Relaxed surfaces of GeAs4Te7 (P-3m1)

Miller indices refer to the conventional cell with roughly a = 4.1 Å, c = 23.9 Å. A slab's termination, or an adsorbate's site, needn't be the most stable one. Unless it was free, the lattice is the bulk crystal's, which may come from another functional.

A (0001) slab (4 As, 1 Ge and 7 Te atoms), relaxed in r2SCAN with the first 6 atoms held:
12
Lattice="4.09 0 0 -2.045 3.542 0 0 0 34.8519" pbc="T T F"
Ge 0 0 12.32
Te 2.045 1.181 14.08
As 0 2.361 15.954
Te 0 0 17.511
Te 2.045 1.181 20.879
As 0 2.361 22.456
Te 0 0 7.145
As 2.045 1.181 8.693
Te 0 2.361 10.573
Te 0 0 24.294
As 2.045 1.181 26.139
Te 0 2.361 27.714

A (10-13) slab (32 As, 8 Ge and 56 Te atoms), relaxed in r2SCAN with the first 30 atoms held:
96
Lattice="8.18 0 0 2.045 26.2114 0 0 0 27.2117" pbc="T T F"
Te 2.045 23.991 11.621
Te 6.135 23.991 11.621
Ge 4.09 21.904 11.987
Ge 8.18 21.904 11.987
Te 2.045 19.816 12.353
Te 6.135 19.816 12.353
As 4.09 17.625 12.672
As 8.18 17.625 12.672
Te 4.09 12.165 12.834
Te 8.18 12.165 12.834
Te 2.045 15.723 13.121
Te 6.135 15.723 13.121
As 2.045 10.245 13.275
As 6.135 10.245 13.275
Te 4.09 8.08 13.606
Te 8.18 8.08 13.606
As 2.045 5.915 13.937
As 6.135 5.915 13.937
Te 2.045 0.437 14.091
Te 6.135 0.437 14.091
Te 4.09 3.995 14.377
Te 8.18 3.995 14.377
As 2.045 24.746 14.539
As 6.135 24.746 14.539
Te 4.09 22.555 14.859
Te 8.18 22.555 14.859
Ge 2.045 20.468 15.225
Ge 6.135 20.468 15.225
Te 4.09 18.38 15.591
Te 8.18 18.38 15.591
Te 8.177 10.883 7.121
As 1.842 8.982 7.673
As 6.327 8.97 7.677
Te 8.179 7.073 7.782
Te 2.034 3.652 7.976
Te 6.147 3.659 7.983
Te 4.097 6.57 8.008
As 8.18 1.907 8.341
As 4.097 1.922 8.357
Te 8.183 25.545 8.357
Te 4.086 25.557 8.367
Ge 2.046 23.658 8.889
Ge 6.14 23.827 8.861
Te 8.193 21.348 9.222
Te 4.077 21.365 9.214
Te 2.037 13.674 9.576
Te 6.144 13.682 9.609
As 2.043 19.57 9.688
As 6.139 19.064 9.768
As 8.177 11.859 9.984
Te 4.12 17.233 10.003
Te 8.161 17.25 9.992
As 4.092 12.078 10.111
Te 2.046 9.413 10.275
Te 6.136 9.416 10.275
As 4.09 7.012 10.556
As 8.183 7.561 10.917
Te 4.086 1.904 11.025
Te 8.182 1.884 11.007
As 4.086 26.179 11.236
Te 2.001 5.325 11.29
Te 6.182 5.322 11.295
As 8.181 26.191 11.284
Te 2.089 10.835 15.921
Te 6.088 10.838 15.917
As 6.134 16.18 15.928
As 2.049 16.192 15.975
Te 4.088 14.276 16.204
Te 8.184 14.256 16.187
As 4.087 8.599 16.294
As 8.18 9.148 16.656
Te 2.044 6.746 16.937
Te 6.134 6.744 16.936
As 8.178 4.082 17.101
As 4.093 4.301 17.228
Te 2.015 25.138 17.209
Te 6.154 25.121 17.22
As 8.176 23.307 17.443
As 4.092 22.801 17.524
Te 2.053 2.486 17.636
Te 6.126 2.478 17.603
Te 2.058 21.006 17.998
Te 6.122 21.023 17.99
Ge 4.089 18.714 18.323
Ge 8.175 18.544 18.35
Te 2.049 16.814 18.845
As 8.173 14.238 18.855
As 4.09 14.253 18.871
Te 6.132 16.826 18.855
Te 8.173 9.59 19.204
Te 2.056 12.507 19.236
Te 6.123 12.501 19.228
Te 4.091 9.087 19.43
As 2.248 7.178 19.539
As 5.943 7.189 19.535
Te 4.093 5.277 20.091

A (10-12) slab (32 As, 8 Ge and 56 Te atoms), relaxed in r2SCAN with the first 34 atoms held:
96
Lattice="8.18 0 0 0 24.9861 0 0 0 27.871" pbc="T T F"
Te 2.045 16.996 11.843
Te 6.135 16.996 11.843
Te 0 13.431 12.02
Te 4.09 13.431 12.02
As 2.045 1.141 12.08
As 6.135 1.141 12.08
As 2.045 11.584 12.705
As 6.135 11.584 12.705
Te 0 23.996 12.681
Te 4.09 23.996 12.681
Te 0 9.48 13.314
Te 4.09 9.48 13.314
Ge 2.045 21.973 13.314
Ge 6.135 21.973 13.314
As 2.045 7.376 13.923
As 6.135 7.376 13.923
Te 0 19.951 13.948
Te 4.09 19.951 13.948
As 2.045 17.82 14.549
As 6.135 17.82 14.549
Te 0 5.53 14.609
Te 4.09 5.53 14.609
Te 2.045 1.965 14.786
Te 6.135 1.965 14.786
Te 0 15.992 15.239
Te 4.09 15.992 15.239
Te 2.045 12.426 15.416
Te 6.135 12.426 15.416
As 0 0.137 15.477
As 4.09 0.137 15.477
As 0 10.58 16.102
As 4.09 10.58 16.102
Te 2.045 22.991 16.078
Te 6.135 22.991 16.078
Te 0.001 22.195 7.179
As 2.054 8.874 7.452
As 1.582 20.348 7.945
Te 4.161 7.379 8.004
Te 8.119 7.399 7.998
As 6.002 19.718 8.131
Te 6.151 4.398 8.293
Te 2.054 4.53 8.38
Te 8.149 18.219 8.441
Te 4.144 17.887 8.603
Te 2.06 14.485 8.658
Te 6.185 14.528 8.714
As 0.041 2.786 8.943
As 4.07 2.795 8.929
Te 2.06 0.21 9.237
Te 6.145 0.187 9.234
As 0.001 12.861 9.397
As 4.135 12.902 9.391
Te 2.069 10.256 9.701
Ge 0.016 23.361 9.692
Ge 4.088 23.501 9.923
Te 6.146 10.364 9.956
As 4.166 8.363 10.525
As 8.093 8.388 10.523
Te 6.113 20.918 10.528
Te 2.031 20.973 10.563
As 4.072 18.801 11.155
Te 6.148 6.48 11.343
As 8.162 18.968 11.33
Te 2.058 6.429 11.435
Te 0.003 3.037 11.601
Te 4.108 3.057 11.584
Te 6.144 8.551 16.843
Te 2.059 8.521 16.92
Ge 4.081 20.755 16.906
Ge 8.167 20.753 17.068
As 0.095 6.199 17.337
As 4.011 6.193 17.321
Te 2.056 18.86 17.486
Te 6.136 18.882 17.499
As 0.006 16.324 17.929
Te 2.058 4.448 17.956
Te 6.164 4.484 17.952
Te 4.155 0.988 18.066
Te 0.004 0.837 18.205
As 4.083 16.467 18.186
As 6.067 24.214 18.52
Te 2.055 14.715 18.601
Te 6.156 14.739 18.648
As 1.733 23.678 18.678
Te 0.013 11.436 18.783
Te 4.11 11.406 18.811
As 2.047 9.793 19.241
As 6.13 9.228 19.392
Te 0.023 21.881 19.574
Te 4.055 21.619 19.692
Ge 2.211 19.645 20.132
Te 4.203 7.322 20.221
Te 8.099 7.305 20.222
Ge 5.845 19.539 20.163
As 6.15 5.612 20.453
Te 4.074 17.639 20.809

A (10-14) slab (16 As, 4 Ge and 28 Te atoms), relaxed in r2SCAN with the first 24 atoms held:
48
Lattice="4.09 0 0 0 27.8363 0 0 0 24.221" pbc="T T F"
Te 2.045 2.665 10.179
Te 0 14.459 10.295
As 0 0.724 10.403
As 2.045 12.502 10.509
Te 2.045 26.346 10.465
Te 0 10.312 10.586
Ge 0 24.231 10.586
As 2.045 8.123 10.663
Te 2.045 22.115 10.707
As 0 19.901 10.769
Te 0 6.166 10.877
Te 2.045 17.96 10.993
Te 0 0.862 13.228
Te 2.045 12.656 13.344
Te 0 24.543 13.514
As 2.045 26.757 13.452
Te 2.045 8.51 13.635
As 0 10.699 13.558
Ge 2.045 22.428 13.635
As 0 6.321 13.712
As 2.045 18.098 13.818
Te 0 20.312 13.756
Te 2.045 4.363 13.926
Te 0 16.157 14.042
Te 0 4.694 7.348
Te 0 0.366 7.364
Te 2.045 16.35 7.372
As 2.045 2.936 7.522
Te 2.045 12.119 7.498
As 0 14.584 7.629
Ge 2.045 26.39 7.709
Te 0 23.957 7.78
As 0 10.211 7.924
Te 2.045 8.017 8.016
As 2.045 21.927 8.047
Te 0 19.842 8.077
Te 2.045 26.816 16.144
Te 0 10.805 16.205
As 0 24.731 16.174
As 2.045 8.611 16.297
Te 2.045 22.701 16.441
Ge 0 20.269 16.512
As 2.045 4.238 16.592
Te 0 6.703 16.723
As 0 15.886 16.699
Te 0 2.473 16.849
Te 2.045 14.129 16.873
Te 2.045 18.457 16.857
